Relaxed structures: Fm-3m LiF(100) on Cmc21 Rb2Se3(010)

8 cells of LiF(100) on 1 of Rb2Se3(010), with [010] along [100]; the film is strained by −0.7% and −1.6% in the plane and +1.0% along its normal. The learned potential PET-MAD placed the film on the substrate, for up to three pairs of terminations. DFT then relaxed up to 6 Å on each side of the interface, with the rest of the substrate held and the rest of the film rigid, and the same atoms of each slab alone.

The interface (72 F, 72 Li, 20 Rb and 30 Se atoms), relaxed in r2SCAN+rVV10:
194
Lattice="7.8077 0 0 0 7.8804 0 0 0 57.6" pbc="T T F"
Rb 3.898 7.725 6.968
Rb 7.802 2.422 7.053
Se 1.888 5.146 7.703
Se 5.915 5.154 7.701
Se 0.001 6.529 8.174
Se 3.9 2.616 9.04
Se 2.006 1.231 9.545
Se 5.792 1.229 9.552
Rb 3.905 6.131 10.335
Rb 7.804 3.982 10.534
Rb 0 0 12.206
Rb 3.904 2.221 12.425
Se 2.034 5.165 13.131
Se 5.774 5.165 13.131
Se 3.904 6.556 13.66
Se 0 2.616 14.477
Se 1.87 1.224 15.006
Se 5.938 1.224 15.006
Rb 0 6.161 15.712
Rb 3.904 3.94 15.931
Rb 3.904 0 17.615
Rb 0 2.221 17.834
Se 1.87 5.165 18.54
Se 5.938 5.165 18.54
Se 0 6.556 19.069
Se 3.904 2.616 19.886
Se 2.034 1.224 20.415
Se 5.774 1.224 20.415
Rb 3.904 6.161 21.121
Rb 0 3.94 21.34
Rb 0 0 23.024
Rb 3.904 2.221 23.243
Se 2.034 5.165 23.949
Se 5.774 5.165 23.949
Se 3.904 6.556 24.478
Se 0 2.616 25.295
Se 1.87 1.224 25.824
Se 5.938 1.224 25.824
Rb 0 6.161 26.529
Rb 3.904 3.94 26.749
Rb 3.918 0.061 28.485
Rb 0.027 2.152 28.657
Se 1.894 5.153 29.325
Se 5.948 5.16 29.339
Se 0.021 6.549 29.863
Se 4.043 2.527 30.955
Se 5.894 1.067 31.341
Se 2.099 1.205 31.37
Rb 7.778 3.833 31.916
Rb 3.868 6.199 31.869
Li 2.375 1.154 34.239
Li 6.265 1.13 34.263
F 0.42 1.142 34.547
F 2.366 3.142 34.534
Li 4.332 3.084 34.491
F 6.319 3.15 34.48
F 0.435 5.071 34.487
F 4.339 5.093 34.491
F 2.411 7.009 34.486
F 6.277 7.022 34.529
F 4.325 1.141 34.555
Li 0.433 7.079 34.557
Li 0.457 3.046 34.733
Li 2.379 5.066 34.684
Li 6.282 5.097 34.683
Li 4.356 7.116 34.712
Li 0.436 1.12 36.534
Li 4.335 1.165 36.525
F 4.345 3.126 36.55
F 2.383 1.138 36.582
F 6.291 1.144 36.579
F 0.434 3.12 36.591
Li 2.408 3.07 36.555
Li 6.278 3.075 36.553
Li 0.436 5.09 36.602
F 2.387 5.084 36.577
Li 4.339 5.07 36.591
F 6.294 5.08 36.575
F 0.44 7.038 36.55
F 4.34 7.043 36.585
Li 2.382 7.089 36.555
Li 6.304 7.091 36.56
F 0.438 1.137 38.582
Li 2.39 1.14 38.576
F 4.342 1.145 38.581
Li 6.294 1.142 38.574
Li 0.438 3.103 38.583
F 2.393 3.114 38.579
Li 4.343 3.105 38.584
F 6.293 3.115 38.581
F 0.439 5.084 38.581
Li 2.392 5.081 38.586
F 4.343 5.081 38.58
Li 6.293 5.08 38.586
F 2.389 7.049 38.58
F 6.298 7.049 38.579
Li 0.44 7.058 38.589
Li 4.343 7.061 38.582
Li 0.44 1.142 40.589
F 2.392 1.142 40.589
Li 4.344 1.142 40.589
F 6.296 1.142 40.589
F 0.44 3.112 40.589
Li 2.392 3.112 40.589
F 4.344 3.112 40.589
Li 6.296 3.112 40.589
Li 0.44 5.082 40.589
F 2.392 5.082 40.589
Li 4.344 5.082 40.589
F 6.296 5.082 40.589
F 0.44 7.052 40.589
Li 2.392 7.052 40.589
F 4.344 7.052 40.589
Li 6.296 7.052 40.589
F 0.44 1.142 42.592
Li 2.392 1.142 42.592
F 4.344 1.142 42.592
Li 6.296 1.142 42.592
Li 0.44 3.112 42.592
F 2.392 3.112 42.592
Li 4.344 3.112 42.592
F 6.296 3.112 42.592
F 0.44 5.082 42.592
Li 2.392 5.082 42.592
F 4.344 5.082 42.592
Li 6.296 5.082 42.592
Li 0.44 7.052 42.592
F 2.392 7.052 42.592
Li 4.344 7.052 42.592
F 6.296 7.052 42.592
Li 0.44 1.142 44.595
F 2.392 1.142 44.595
Li 4.344 1.142 44.595
F 6.296 1.142 44.595
F 0.44 3.112 44.595
Li 2.392 3.112 44.595
F 4.344 3.112 44.595
Li 6.296 3.112 44.595
Li 0.44 5.082 44.595
F 2.392 5.082 44.595
Li 4.344 5.082 44.595
F 6.296 5.082 44.595
F 0.44 7.052 44.595
Li 2.392 7.052 44.595
F 4.344 7.052 44.595
Li 6.296 7.052 44.595
F 0.44 1.142 46.598
Li 2.392 1.142 46.598
F 4.344 1.142 46.598
Li 6.296 1.142 46.598
Li 0.44 3.112 46.598
F 2.392 3.112 46.598
Li 4.344 3.112 46.598
F 6.296 3.112 46.598
F 0.44 5.082 46.598
Li 2.392 5.082 46.598
F 4.344 5.082 46.598
Li 6.296 5.082 46.598
Li 0.44 7.052 46.598
F 2.392 7.052 46.598
Li 4.344 7.052 46.598
F 6.296 7.052 46.598
Li 0.444 1.142 48.612
F 2.394 1.142 48.603
Li 4.348 1.142 48.612
F 6.298 1.142 48.603
F 0.442 3.112 48.603
Li 2.396 3.112 48.612
F 4.346 3.112 48.603
Li 6.3 3.112 48.612
Li 0.444 5.082 48.612
F 2.394 5.082 48.603
Li 4.348 5.082 48.612
F 6.298 5.082 48.603
F 0.442 7.052 48.603
Li 2.396 7.053 48.612
F 4.346 7.052 48.603
Li 6.3 7.053 48.612
F 0.443 1.142 50.644
Li 2.395 1.14 50.561
F 4.347 1.142 50.644
Li 6.299 1.14 50.561
Li 0.444 3.11 50.561
F 2.395 3.112 50.644
Li 4.347 3.11 50.561
F 6.299 3.112 50.644
F 0.443 5.082 50.644
Li 2.395 5.08 50.561
F 4.347 5.082 50.644
Li 6.299 5.08 50.561
Li 0.444 7.05 50.561
F 2.395 7.052 50.644
Li 4.347 7.05 50.561
F 6.299 7.052 50.644

The strained slab of Fm-3m LiF(100) alone (72 F and 72 Li atoms), relaxed in r2SCAN+rVV10:
144
Lattice="7.8077 0 0 0 7.8804 0 0 0 30.24" pbc="T T F"
F 0.454 1.14 7.083
Li 2.407 1.139 7.141
F 4.358 1.14 7.082
Li 6.309 1.14 7.141
Li 0.454 3.11 7.141
F 2.406 3.11 7.082
Li 4.357 3.11 7.141
F 6.31 3.11 7.082
F 0.454 5.081 7.082
Li 2.406 5.081 7.14
F 4.358 5.08 7.082
Li 6.31 5.08 7.141
Li 0.454 7.049 7.141
Li 4.358 7.05 7.141
F 2.406 7.05 7.082
F 6.31 7.051 7.082
Li 0.453 1.14 9.095
F 2.405 1.141 9.11
Li 4.357 1.14 9.099
F 6.309 1.141 9.11
F 0.453 3.111 9.11
Li 2.405 3.111 9.098
F 4.357 3.111 9.11
Li 6.309 3.111 9.099
Li 0.452 5.081 9.099
F 2.405 5.081 9.11
Li 4.357 5.08 9.099
F 6.309 5.081 9.11
F 0.453 7.051 9.11
Li 2.405 7.05 9.1
F 4.357 7.051 9.11
Li 6.309 7.05 9.099
F 0.452 1.141 11.114
Li 2.403 1.141 11.114
F 4.356 1.141 11.114
Li 6.309 1.141 11.114
Li 0.452 3.11 11.114
F 2.404 3.112 11.114
Li 4.356 3.111 11.114
F 6.308 3.112 11.114
F 0.452 5.082 11.114
Li 2.404 5.081 11.114
F 4.356 5.082 11.114
Li 6.308 5.081 11.115
Li 0.452 7.051 11.115
F 2.404 7.052 11.114
Li 4.356 7.052 11.114
F 6.308 7.052 11.114
Li 0.452 1.142 13.119
F 2.403 1.142 13.119
Li 4.355 1.142 13.119
F 6.307 1.142 13.119
F 0.452 3.112 13.119
Li 2.403 3.112 13.119
F 4.355 3.112 13.119
Li 6.307 3.112 13.119
Li 0.452 5.082 13.119
F 2.403 5.082 13.119
Li 4.355 5.082 13.119
F 6.307 5.082 13.119
F 0.452 7.053 13.119
Li 2.403 7.053 13.119
F 4.355 7.053 13.119
Li 6.307 7.053 13.119
F 0.452 1.142 15.122
Li 2.403 1.142 15.122
F 4.355 1.142 15.122
Li 6.307 1.142 15.122
Li 0.452 3.112 15.122
F 2.403 3.112 15.122
Li 4.355 3.112 15.122
F 6.307 3.112 15.122
F 0.452 5.082 15.122
Li 2.403 5.082 15.122
F 4.355 5.082 15.122
Li 6.307 5.082 15.122
Li 0.452 7.053 15.122
F 2.403 7.053 15.122
Li 4.355 7.053 15.122
F 6.307 7.053 15.122
Li 0.452 1.142 17.125
F 2.403 1.142 17.125
Li 4.355 1.142 17.125
F 6.307 1.142 17.125
F 0.452 3.112 17.125
Li 2.403 3.112 17.125
F 4.355 3.112 17.125
Li 6.307 3.112 17.125
Li 0.452 5.082 17.125
F 2.403 5.082 17.125
Li 4.355 5.082 17.125
F 6.307 5.082 17.125
F 0.452 7.053 17.125
Li 2.403 7.053 17.125
F 4.355 7.053 17.125
Li 6.307 7.053 17.125
F 0.452 1.142 19.128
Li 2.403 1.142 19.128
F 4.355 1.142 19.128
Li 6.307 1.142 19.128
Li 0.452 3.112 19.128
F 2.403 3.112 19.128
Li 4.355 3.112 19.128
F 6.307 3.112 19.128
F 0.452 5.082 19.128
Li 2.403 5.082 19.128
F 4.355 5.082 19.128
Li 6.307 5.082 19.128
Li 0.452 7.053 19.128
F 2.403 7.053 19.128
Li 4.355 7.053 19.128
F 6.307 7.053 19.128
Li 0.455 1.143 21.143
F 2.405 1.142 21.134
Li 4.359 1.143 21.143
F 6.309 1.142 21.134
F 0.453 3.112 21.134
Li 2.407 3.113 21.143
F 4.357 3.112 21.134
Li 6.311 3.113 21.143
Li 0.455 5.083 21.143
F 2.405 5.082 21.134
Li 4.359 5.083 21.143
F 6.309 5.082 21.134
F 0.453 7.053 21.134
Li 2.407 7.053 21.143
F 4.357 7.053 21.134
Li 6.311 7.053 21.143
Li 2.407 1.141 23.092
Li 6.31 1.141 23.092
Li 0.455 3.111 23.092
Li 4.359 3.111 23.092
Li 2.407 5.081 23.092
Li 6.31 5.081 23.092
Li 0.455 7.051 23.092
Li 4.359 7.051 23.092
F 0.454 1.143 23.174
F 4.358 1.143 23.174
F 2.406 3.113 23.174
F 6.31 3.113 23.174
F 0.454 5.083 23.174
F 4.358 5.083 23.174
F 2.406 7.053 23.174
F 6.31 7.053 23.174
